Relaxed structures from a DFT study of SiF4 adsorbed on chlorinated monoclinic HfO2(-111), with 2.3 terminal Cl and 6.9 bridging Cl per nm²

They can include metastable forms and reference structures, such as a clean host or a free molecule. Learned potentials proposed many of the starting structures, and made any amorphous part.

A slab (Cl24F4Hf36O60Si), relaxed in r2SCAN+rVV10 with the first 42 atoms held:
125
Lattice="11.8704 0 0 -4.9449 11.0328 0 0 0 28" pbc="T T F"
Cl 4.511 2.11 5
Cl -1.092 5.788 5.001
Cl 5.171 9.465 5
Cl -0.351 2.509 5.469
Cl 5.913 6.187 5.468
Cl 0.31 9.863 5.469
Cl 7.944 3.608 5.684
Cl 2.34 7.286 5.684
Cl -3.265 10.963 5.684
Cl 7.888 0.628 5.99
Cl 2.283 4.305 5.99
Cl -3.322 7.982 5.99
O 10.39 0.469 7.192
Hf 9.594 2.335 7.177
O 4.785 4.146 7.191
Hf 3.989 6.012 7.177
O -0.821 7.824 7.192
Hf -1.616 9.69 7.177
Hf 3.752 2.41 7.281
Hf -1.853 6.087 7.281
Hf 4.412 9.765 7.281
O 4.139 0.48 7.472
O -1.466 4.158 7.473
O 4.799 7.835 7.473
Hf 6.124 0.074 7.667
Hf 0.519 3.752 7.667
Hf 6.784 7.429 7.666
O 1.78 2.051 7.759
O 8.045 5.729 7.76
O 2.44 9.406 7.759
Hf 0.452 0.42 7.875
Hf 6.717 4.098 7.874
Hf 1.112 7.775 7.874
O 5.896 2.092 8.122
O 0.29 5.77 8.122
O 6.556 9.447 8.122
O -0.585 2.196 8.509
O 5.681 5.873 8.509
O 0.076 9.551 8.509
O 8.383 2.891 8.671
O 2.777 6.569 8.671
O -2.828 10.246 8.671
O 3.76 2.921 9.389
O -1.846 6.599 9.388
O 4.42 10.276 9.388
O 6.624 0.19 9.748
O 1.02 3.868 9.747
O 7.283 7.545 9.747
O 0.229 0.289 9.985
O 6.494 3.966 9.985
O 0.89 7.644 9.986
Hf 5.439 2.031 10.283
Hf -0.167 5.711 10.284
Hf 6.099 9.387 10.283
O -1.413 4.087 10.45
O 4.192 0.409 10.45
O 4.851 7.764 10.451
Hf -0.273 2.315 10.623
Hf 5.992 5.992 10.623
Hf 0.387 9.671 10.623
Hf 8.528 3.478 10.666
Hf 2.922 7.154 10.668
Hf -2.683 10.833 10.667
O 9.672 1.691 10.828
O 4.067 5.367 10.83
O -1.538 9.047 10.829
Hf 8.43 0.061 10.981
Hf 2.822 3.738 10.981
Hf -2.781 7.417 10.981
O 1.754 1.82 11.296
O 8.02 5.498 11.295
O 2.413 9.174 11.297
O 7.239 1.909 11.514
O 1.632 5.585 11.518
O -3.971 9.264 11.515
O 4.496 2.838 11.886
O -1.108 6.521 11.884
O 5.157 10.197 11.882
O -0.122 2.907 12.642
O 6.141 6.582 12.642
O 0.535 10.262 12.644
O 8.847 3.588 12.749
O 3.239 7.261 12.751
O -2.365 10.943 12.751
O 7.976 0.002 13.143
O 2.372 3.677 13.146
O -3.235 7.356 13.145
Hf 1.546 1.677 13.414
Hf 7.814 5.356 13.412
Hf 2.206 9.033 13.414
O 0.206 0.058 13.504
O 6.473 3.739 13.5
O 0.868 7.413 13.509
Hf 7.734 2.024 13.567
Hf 2.126 5.699 13.572
Hf -3.48 9.378 13.57
O 9.718 1.623 13.807
O 4.11 5.297 13.816
O -1.494 8.978 13.807
Hf 4.502 3.366 13.984
Hf -1.105 7.048 13.993
Hf 5.159 10.725 13.991
O 3.459 1.629 14.13
Hf -1.352 3.444 14.137
O -2.14 5.307 14.115
Hf 4.911 7.12 14.137
O 4.122 8.984 14.111
Hf -0.694 10.798 14.142
Cl 5.99 1.472 15.253
Cl 0.381 5.146 15.269
Cl 6.64 8.82 15.263
Cl 0.313 2.168 15.606
Cl 6.579 5.844 15.606
Cl 0.972 9.528 15.608
Cl 8.59 3.261 15.809
Cl 2.984 6.941 15.811
Cl -2.643 10.603 15.799
Cl 3.793 3.675 16.294
Cl -1.823 7.345 16.288
Cl 4.437 11.021 16.284
F 4.484 0.741 17.841
F 2.163 1.672 18.398
Si 3.594 1.395 18.951
F 4.254 2.713 19.452
F 3.487 0.393 20.142

A slab (Cl24F4Hf36O60Si), relaxed in r2SCAN+rVV10 with the first 42 atoms held:
125
Lattice="11.8704 0 0 -4.9449 11.0328 0 0 0 28" pbc="T T F"
Cl 4.511 2.11 5
Cl -1.092 5.788 5.001
Cl 5.171 9.465 5
Cl -0.351 2.509 5.469
Cl 5.913 6.187 5.468
Cl 0.31 9.863 5.469
Cl 7.944 3.608 5.684
Cl 2.34 7.286 5.684
Cl -3.265 10.963 5.684
Cl 7.888 0.628 5.99
Cl 2.283 4.305 5.99
Cl -3.322 7.982 5.99
O 10.39 0.469 7.192
Hf 9.594 2.335 7.177
O 4.785 4.146 7.191
Hf 3.989 6.012 7.177
O -0.821 7.824 7.192
Hf -1.616 9.69 7.177
Hf 3.752 2.41 7.281
Hf -1.853 6.087 7.281
Hf 4.412 9.765 7.281
O 4.139 0.48 7.472
O -1.466 4.158 7.473
O 4.799 7.835 7.473
Hf 6.124 0.074 7.667
Hf 0.519 3.752 7.667
Hf 6.784 7.429 7.666
O 1.78 2.051 7.759
O 8.045 5.729 7.76
O 2.44 9.406 7.759
Hf 0.452 0.42 7.875
Hf 6.717 4.098 7.874
Hf 1.112 7.775 7.874
O 5.896 2.092 8.122
O 0.29 5.77 8.122
O 6.556 9.447 8.122
O -0.585 2.196 8.509
O 5.681 5.873 8.509
O 0.076 9.551 8.509
O 8.383 2.891 8.671
O 2.777 6.569 8.671
O -2.828 10.246 8.671
O 3.76 2.921 9.388
O -1.846 6.599 9.389
O 4.42 10.275 9.388
O 6.624 0.19 9.748
O 1.02 3.868 9.747
O 7.283 7.545 9.748
O 0.229 0.289 9.986
O 6.495 3.967 9.985
O 0.89 7.644 9.986
Hf 5.439 2.032 10.282
Hf -0.168 5.711 10.284
Hf 6.099 9.387 10.284
O -1.413 4.087 10.45
O 4.192 0.409 10.451
O 4.851 7.764 10.451
Hf -0.273 2.315 10.623
Hf 5.992 5.993 10.623
Hf 0.387 9.67 10.624
Hf 8.528 3.479 10.666
Hf 2.922 7.154 10.668
Hf -2.683 10.832 10.668
O 9.672 1.692 10.828
O 4.067 5.368 10.83
O -1.538 9.047 10.828
Hf 8.43 0.061 10.98
Hf 2.822 3.739 10.98
Hf -2.781 7.418 10.982
O 1.755 1.819 11.296
O 8.02 5.498 11.295
O 2.415 9.174 11.296
O 7.239 1.909 11.513
O 1.632 5.585 11.517
O -3.972 9.264 11.516
O 4.497 2.841 11.884
O -1.108 6.522 11.884
O 5.157 10.198 11.883
O -0.121 2.906 12.642
O 6.141 6.582 12.643
O 0.536 10.259 12.644
O 8.848 3.588 12.748
O 3.239 7.261 12.752
O -2.366 10.941 12.751
O 7.977 0.001 13.143
O 2.372 3.678 13.145
O -3.236 7.356 13.146
Hf 1.546 1.676 13.413
Hf 7.813 5.356 13.413
Hf 2.206 9.033 13.413
O 0.206 0.058 13.506
O 6.474 3.739 13.499
O 0.868 7.413 13.51
Hf 7.736 2.024 13.565
Hf 2.126 5.699 13.572
Hf -3.48 9.378 13.573
O 9.72 1.623 13.805
O 4.11 5.298 13.816
O -1.494 8.977 13.807
Hf 4.502 3.366 13.982
Hf -1.105 7.048 13.993
Hf 5.158 10.724 13.99
O 3.461 1.629 14.12
Hf -1.353 3.444 14.137
O -2.14 5.307 14.114
Hf 4.911 7.12 14.138
O 4.122 8.983 14.112
Hf -0.695 10.798 14.141
Cl 5.989 1.469 15.243
Cl 0.381 5.144 15.268
Cl 6.64 8.822 15.267
Cl 0.312 2.166 15.607
Cl 6.577 5.842 15.607
Cl 0.974 9.527 15.608
Cl 8.588 3.26 15.805
Cl 2.985 6.938 15.813
Cl -2.632 10.609 15.803
Cl 3.781 3.663 16.29
Cl -1.823 7.344 16.287
Cl 4.429 11.022 16.284
F 4.571 0.755 17.91
F 6.276 2.627 18.242
Si 5.153 1.789 18.931
F 4.022 2.715 19.464
F 5.775 1.003 20.126

A slab (Cl24F4Hf36O60Si), relaxed in r2SCAN+rVV10 with the first 42 atoms held:
125
Lattice="11.8704 0 0 -4.9449 11.0328 0 0 0 28" pbc="T T F"
Cl 4.511 2.11 5
Cl -1.092 5.788 5.001
Cl 5.171 9.465 5
Cl -0.351 2.509 5.469
Cl 5.913 6.187 5.468
Cl 0.31 9.863 5.469
Cl 7.944 3.608 5.684
Cl 2.34 7.286 5.684
Cl -3.265 10.963 5.684
Cl 7.888 0.628 5.99
Cl 2.283 4.305 5.99
Cl -3.322 7.982 5.99
O 10.39 0.469 7.192
Hf 9.594 2.335 7.177
O 4.785 4.146 7.191
Hf 3.989 6.012 7.177
O -0.821 7.824 7.192
Hf -1.616 9.69 7.177
Hf 3.752 2.41 7.281
Hf -1.853 6.087 7.281
Hf 4.412 9.765 7.281
O 4.139 0.48 7.472
O -1.466 4.158 7.473
O 4.799 7.835 7.473
Hf 6.124 0.074 7.667
Hf 0.519 3.752 7.667
Hf 6.784 7.429 7.666
O 1.78 2.051 7.759
O 8.045 5.729 7.76
O 2.44 9.406 7.759
Hf 0.452 0.42 7.875
Hf 6.717 4.098 7.874
Hf 1.112 7.775 7.874
O 5.896 2.092 8.122
O 0.29 5.77 8.122
O 6.556 9.447 8.122
O -0.585 2.196 8.509
O 5.681 5.873 8.509
O 0.076 9.551 8.509
O 8.383 2.891 8.671
O 2.777 6.569 8.671
O -2.828 10.246 8.671
O 3.759 2.921 9.388
O -1.845 6.599 9.389
O 4.42 10.277 9.388
O 6.623 0.19 9.748
O 1.019 3.868 9.748
O 7.285 7.545 9.747
O 0.23 0.289 9.986
O 6.495 3.967 9.985
O 0.889 7.644 9.986
Hf 5.438 2.032 10.283
Hf -0.166 5.709 10.283
Hf 6.098 9.388 10.284
O 4.852 7.764 10.449
O 4.191 0.409 10.451
O -1.413 4.087 10.45
Hf -0.273 2.316 10.624
Hf 5.992 5.993 10.623
Hf 0.387 9.67 10.623
Hf 8.527 3.478 10.667
Hf 2.923 7.156 10.666
Hf -2.683 10.831 10.668
O 9.672 1.692 10.829
O 4.067 5.369 10.829
O -1.538 9.045 10.831
Hf 8.43 0.062 10.981
Hf 2.825 3.739 10.981
Hf -2.783 7.416 10.981
O 1.753 1.819 11.297
O 8.02 5.497 11.296
O 2.415 9.176 11.295
O 7.239 1.909 11.514
O 1.634 5.587 11.514
O -3.973 9.262 11.518
O 4.497 2.842 11.882
O -1.11 6.515 11.886
O 5.157 10.199 11.883
O -0.125 2.907 12.644
O 6.144 6.585 12.642
O 0.536 10.259 12.642
O 3.242 7.265 12.749
O 8.846 3.589 12.752
O -2.366 10.938 12.752
O 7.975 0.001 13.145
O 2.371 3.679 13.144
O -3.233 7.354 13.147
Hf 1.545 1.678 13.414
Hf 7.811 5.355 13.413
Hf 2.209 9.034 13.412
O 0.208 0.058 13.508
O 6.471 3.736 13.503
O 0.868 7.416 13.501
Hf 7.73 2.023 13.57
Hf 2.129 5.701 13.567
Hf -3.479 9.377 13.572
O 9.716 1.623 13.806
O 4.113 5.301 13.807
O -1.495 8.975 13.816
Hf 4.498 3.369 13.99
Hf -1.103 7.043 13.985
Hf 5.16 10.725 13.992
O 3.462 1.628 14.111
Hf -1.355 3.443 14.142
O -2.147 5.306 14.132
Hf 4.913 7.121 14.137
O 4.125 8.984 14.115
Hf -0.694 10.798 14.137
Cl 5.98 1.465 15.262
Cl 0.385 5.148 15.251
Cl 6.647 8.823 15.269
Cl 0.312 2.172 15.608
Cl 6.58 5.846 15.606
Cl 0.975 9.522 15.605
Cl 8.566 3.245 15.798
Cl 2.985 6.937 15.809
Cl -2.621 10.617 15.812
Cl 3.778 3.665 16.284
Cl -1.804 7.351 16.297
Cl 4.443 11.023 16.287
F -1.125 4.404 17.835
F 8.421 5.328 18.387
Si -2.022 5.046 18.946
F -1.365 6.36 19.462
F 9.736 4.033 20.127

A slab (Cl24F4Hf36O60Si), relaxed in r2SCAN+rVV10 with the first 42 atoms held:
125
Lattice="11.8704 0 0 -4.9449 11.0328 0 0 0 28" pbc="T T F"
Cl 4.511 2.11 5
Cl -1.092 5.788 5.001
Cl 5.171 9.465 5
Cl -0.351 2.509 5.469
Cl 5.913 6.187 5.468
Cl 0.31 9.863 5.469
Cl 7.944 3.608 5.684
Cl 2.34 7.286 5.684
Cl -3.265 10.963 5.684
Cl 7.888 0.628 5.99
Cl 2.283 4.305 5.99
Cl -3.322 7.982 5.99
O 10.39 0.469 7.192
Hf 9.594 2.335 7.177
O 4.785 4.146 7.191
Hf 3.989 6.012 7.177
O -0.821 7.824 7.192
Hf -1.616 9.69 7.177
Hf 3.752 2.41 7.281
Hf -1.853 6.087 7.281
Hf 4.412 9.765 7.281
O 4.139 0.48 7.472
O -1.466 4.158 7.473
O 4.799 7.835 7.473
Hf 6.124 0.074 7.667
Hf 0.519 3.752 7.667
Hf 6.784 7.429 7.666
O 1.78 2.051 7.759
O 8.045 5.729 7.76
O 2.44 9.406 7.759
Hf 0.452 0.42 7.875
Hf 6.717 4.098 7.874
Hf 1.112 7.775 7.874
O 5.896 2.092 8.122
O 0.29 5.77 8.122
O 6.556 9.447 8.122
O -0.585 2.196 8.509
O 5.681 5.873 8.509
O 0.076 9.551 8.509
O 8.383 2.891 8.671
O 2.777 6.569 8.671
O -2.828 10.246 8.671
O 3.759 2.923 9.383
O -1.846 6.6 9.389
O 4.421 10.276 9.391
O 6.625 0.191 9.746
O 1.018 3.867 9.747
O 7.284 7.546 9.75
O 0.228 0.287 9.986
O 6.495 3.965 9.987
O 0.889 7.646 9.985
Hf 5.441 2.029 10.278
Hf -0.169 5.711 10.283
Hf 6.1 9.386 10.287
O 4.19 0.408 10.441
O 4.851 7.764 10.449
O -1.414 4.086 10.451
Hf -0.273 2.315 10.623
Hf 5.992 5.993 10.624
Hf 0.384 9.674 10.624
Hf 8.528 3.475 10.669
Hf 2.922 7.156 10.664
Hf -2.683 10.833 10.668
O 9.674 1.688 10.831
O 4.066 5.368 10.821
O -1.539 9.048 10.832
Hf 8.43 0.06 10.982
Hf 2.825 3.736 10.975
Hf -2.781 7.417 10.984
O 1.752 1.819 11.294
O 8.023 5.495 11.297
O 2.408 9.181 11.293
O 7.24 1.904 11.517
O 1.634 5.588 11.511
O -3.969 9.267 11.519
O 4.484 2.821 11.871
O -1.104 6.522 11.884
O 5.15 10.183 11.892
O -0.127 2.9 12.643
O 6.149 6.59 12.64
O 0.529 10.275 12.648
O 3.232 7.28 12.749
O 8.851 3.58 12.752
O -2.358 10.953 12.758
O 2.363 3.674 13.149
O -3.229 7.357 13.148
O 7.977 0.001 13.151
Hf 1.546 1.678 13.415
Hf 7.813 5.355 13.412
Hf 2.2 9.043 13.408
O 0.205 0.053 13.515
O 6.481 3.733 13.485
O 0.87 7.417 13.519
Hf 7.734 2.022 13.574
Hf 2.123 5.7 13.558
Hf -3.475 9.38 13.575
O 4.108 5.301 13.743
O 9.718 1.616 13.819
O -1.488 8.982 13.812
Hf 4.505 3.371 13.971
Hf -1.106 7.048 13.995
Hf 5.154 10.714 14.001
Hf -1.353 3.441 14.139
O -2.141 5.305 14.112
Hf 4.901 7.114 14.131
O 3.441 1.64 14.18
O 4.097 8.977 14.159
Hf -0.699 10.807 14.155
Cl 5.979 1.487 15.279
Cl 0.383 5.134 15.257
Cl 6.643 8.799 15.255
Cl 0.325 2.164 15.61
Cl 6.548 5.814 15.601
Cl 0.991 9.525 15.61
Cl 8.591 3.261 15.813
F 4.035 3.714 15.822
Cl 3.019 6.824 15.837
Cl -2.633 10.579 15.817
Cl -1.812 7.331 16.291
Cl 4.476 11.026 16.304
F 3.68 1.832 17.699
F 2.167 3.917 17.759
Si 3.381 3.188 18.428
F 4.648 4.103 18.424
Cl 2.89 2.775 20.331
